Relaxed structures from a DFT study of a vacancy of B next to interstitial H in BN (F-43m)

They can include metastable forms, forms that only their symmetry keeps from distorting, and reference structures, such as a clean host or a free molecule. Many lattices were held, and may come from another functional. Learned potentials proposed many of the starting structures, and made any amorphous part.

A supercell with the defect (107 B, 1 H and 108 N atoms, charge -2), relaxed in r2SCAN:
216
Lattice="0 10.8294 0 -10.8294 0 0 0 0 10.8294" pbc="T T T"
B -7.221 -0.001 0
B -9.023 1.805 0.001
B -5.416 1.798 0.001
B 0 3.61 0.002
B -9.025 5.414 -0.001
B -1.804 5.416 0.001
B -3.611 7.219 0
B -5.416 9.023 0.001
B -1.812 9.024 0.001
N -9.926 0.901 0.902
N -6.322 0.901 0.908
N -2.708 0.902 0.903
N -8.121 2.707 0.903
N -4.514 2.707 0.903
N -0.901 2.709 0.904
N -9.926 4.514 0.904
N -6.319 4.513 0.9
N -2.708 4.514 0.902
N -8.123 6.317 0.902
N -4.515 6.316 0.902
N -0.902 6.318 0.903
N -9.927 8.12 0.9
N -6.319 8.12 0.904
N -2.709 8.117 0.908
N -8.123 9.924 0.902
N -4.517 9.922 0.909
N -0.902 9.925 0.903
B -5.413 0.001 1.808
B -1.804 0.002 1.806
B -7.22 1.803 1.804
B -3.608 1.805 1.806
B -0.002 1.803 1.807
B -9.027 3.607 1.806
B -5.415 3.609 1.803
B -1.806 3.608 1.807
B -7.22 5.414 1.804
B -3.611 5.415 1.803
B -0.002 5.412 1.806
B -9.026 7.219 1.804
B -5.414 7.22 1.805
B -1.806 7.22 1.804
B -7.219 9.025 1.805
B -3.609 9.027 1.808
B 0 9.024 1.803
B -9.024 10.828 1.803
N -8.117 0.901 2.702
N -4.512 0.904 2.708
N -0.9 0.9 2.705
N -9.926 2.706 2.706
N -6.323 2.709 2.701
N -2.709 2.71 2.705
N -8.124 4.512 2.706
N -4.518 4.517 2.7
N -0.903 4.513 2.706
N -9.927 6.315 2.706
N -6.319 6.318 2.705
N -2.709 6.323 2.702
N -8.121 8.12 2.705
N -4.513 8.123 2.709
N -0.901 8.116 2.701
N -9.922 9.921 2.7
N -6.316 9.926 2.709
N -2.706 9.927 2.708
B -7.216 0.001 3.611
B -3.598 0.012 3.624
B -9.023 1.797 3.608
B -5.413 1.812 3.611
B -1.805 1.805 3.624
B -7.221 3.609 3.609
B -3.614 3.614 3.612
B -0.011 3.599 3.62
B -9.028 5.411 3.611
B -5.416 5.416 3.608
B -1.812 5.416 3.608
B -7.219 7.22 3.61
B -3.609 7.224 3.611
B 0 7.218 3.609
B -9.023 9.023 3.608
B -5.409 9.03 3.615
B -1.797 9.026 3.611
B -10.826 10.825 3.612
N -9.904 0.897 4.49
N -6.316 0.904 4.512
N -2.7 0.909 4.515
N -8.122 2.707 4.51
N -4.532 2.715 4.493
N -0.906 2.703 4.511
N -9.929 4.51 4.513
N -6.324 4.517 4.507
N -2.713 4.535 4.49
N -8.123 6.316 4.51
N -4.517 6.324 4.508
N -0.902 6.318 4.51
N -9.922 8.115 4.507
N -6.316 8.123 4.511
N -2.706 8.123 4.512
N -8.115 9.922 4.508
N -4.508 9.931 4.516
N -0.895 9.907 4.493
B -5.4 0.012 5.426
B -1.771 0.035 5.449
B -7.218 1.805 5.416
B -3.575 1.839 5.449
B -0.027 1.768 5.437
B -9.031 3.602 5.418
B -5.412 3.614 5.41
B -1.841 3.583 5.437
B -7.221 5.415 5.413
B -3.614 5.413 5.41
B -0.008 5.408 5.418
B -9.024 7.219 5.413
B -5.413 7.224 5.415
B -1.804 7.221 5.416
B -10.826 9.027 5.41
B -7.216 9.027 5.415
B -3.597 9.04 5.426
B -9.026 10.825 5.41
N -0.823 0.836 6.251
N -8.121 0.901 6.316
N -4.509 0.909 6.324
N -9.925 2.707 6.32
N -6.32 2.71 6.315
N -2.774 2.786 6.251
N -8.122 4.514 6.316
N -4.535 4.535 6.312
N -0.903 4.514 6.32
N -9.926 6.317 6.316
N -6.323 6.323 6.316
N -2.708 6.318 6.316
N -8.117 8.117 6.316
N -4.512 8.123 6.318
N -0.9 8.12 6.315
N -9.904 9.904 6.312
N -6.316 9.927 6.318
N -2.7 9.93 6.324
B -7.218 0.002 7.22
B -0.027 0.022 7.183
B -9.032 1.804 7.219
B -5.4 1.805 7.219
B -10.827 3.612 7.221
B -7.217 3.608 7.218
B -3.588 3.583 7.183
B -9.023 5.416 7.22
B -5.416 5.416 7.212
B -1.805 5.407 7.219
B -7.22 7.22 7.218
B -3.608 7.221 7.22
B -0.002 7.222 7.218
B -9.023 9.024 7.212
B -5.413 9.026 7.227
B -1.805 9.039 7.219
B -3.575 0.035 7.253
H -1.461 2.149 7.563
N -9.925 0.906 8.122
N -6.319 0.9 8.124
N -8.12 2.709 8.123
N -4.514 2.704 8.118
N -9.917 4.522 8.124
N -6.318 4.513 8.121
N -2.704 4.514 8.122
N -8.121 6.318 8.122
N -4.514 6.318 8.122
N -0.901 6.319 8.123
N -9.926 8.121 8.121
N -6.323 8.116 8.123
N -2.709 8.12 8.124
N -8.121 9.925 8.122
N -4.532 9.908 8.129
N -0.906 9.926 8.118
N -2.774 0.836 8.201
N -0.853 2.757 8.171
B -9.031 0.004 9.016
B -1.841 0.022 8.997
B -10.827 1.807 9.026
B -7.217 1.803 9.022
B -3.587 1.769 8.997
B -9.022 3.61 9.024
B -5.404 3.599 9.013
B -1.803 3.612 9.026
B -7.218 5.412 9.022
B -3.606 5.408 9.016
B 0 5.417 9.024
B -9.027 7.221 9.022
B -5.415 7.218 9.024
B -1.806 7.222 9.022
B -7.221 9.025 9.024
B -3.614 9.027 9.028
B -0.011 9.035 9.013
B -5.412 10.825 9.028
N -8.122 0.901 9.928
N -4.535 0.897 9.95
N -0.903 0.906 9.928
N -9.917 2.709 9.936
N -6.318 2.707 9.928
N -2.704 2.707 9.928
N -8.121 4.514 9.928
N -4.512 4.51 9.925
N -0.9 4.522 9.936
N -9.925 6.319 9.928
N -6.319 6.315 9.927
N -2.708 6.317 9.928
N -8.124 8.12 9.927
N -4.518 8.115 9.932
N -0.903 8.121 9.928
N -9.929 9.927 9.925
N -6.324 9.921 9.932
N -2.712 9.904 9.95
B -0.008 0.004 10.822
B -1.805 1.804 10.821
B -7.218 3.607 10.827
B -3.606 3.602 10.822
B -5.413 5.411 10.825
B -7.22 7.219 10.828
B -0.002 7.221 10.827
B -9.028 9.026 10.825
B -3.614 10.825 10.828
